Relaxed point defects in LaPtCuSn2 (P21/m)

Each is one defect in a periodic cell, named by the atoms that it adds and removes. Nearby atoms may have rearranged, and its site needn't be the most stable one. Unless it was free, the lattice is the bulk crystal's, which may come from another functional.

One Cu vacancy (Cu9La10Pt10Sn20), relaxed in r2SCAN:
49
Lattice="-4.5348 9.0276 -0.013 9.0695 4.5138 0.026 0.1905 -9.0276 -10.8195" pbc="T T T"
Cu 1.227 -5.612 -10.809
Cu 5.772 -5.65 -10.789
Cu -0.845 -3.36 -10.814
Cu 3.653 -3.39 -10.805
Cu -3.309 -1.153 -10.821
Cu 1.218 -1.114 -10.809
Cu 5.757 -1.134 -10.787
Cu 3.722 1.104 -10.801
Sn 3.505 -5.643 -9.483
Sn -1.03 -1.119 -9.487
Sn 3.49 -1.133 -9.466
Sn 8.032 -1.131 -9.521
Sn 3.5 3.389 -9.526
La -3.266 1.129 -8.262
La 1.254 -3.389 -8.206
La 5.764 -3.382 -8.181
La 1.259 1.133 -8.208
La 5.788 1.14 -8.202
Pt 8.051 -1.176 -6.863
Pt 3.511 3.408 -6.865
Pt -1.023 -1.118 -6.842
Pt 3.49 -1.121 -6.815
Pt -1.035 3.378 -6.85
Sn 1.224 -1.111 -5.377
Sn 5.773 -1.132 -5.413
Sn -1.032 1.131 -5.387
Sn 8.03 1.107 -5.416
Sn 3.485 1.151 -5.385
Sn -3.309 3.364 -5.418
Sn 1.235 3.384 -5.415
Sn 5.766 3.403 -5.393
Sn -1.047 5.639 -5.399
Sn 3.52 5.633 -5.356
Pt 5.764 1.129 -3.974
Pt -3.333 5.632 -3.986
Pt 1.219 5.641 -3.972
Pt 1.215 1.152 -3.904
Pt 5.785 5.64 -3.885
La -1.058 3.399 -2.591
La 3.467 3.376 -2.558
La 8.014 3.361 -2.572
La -1.068 7.914 -2.598
La 3.475 7.895 -2.585
Sn -3.294 5.633 -1.339
Sn 1.215 5.667 -1.327
Sn 1.259 10.151 -1.335
Sn 1.215 1.127 -1.234
Sn 5.754 5.639 -1.23
Cu -0.98 10.165 -0.012
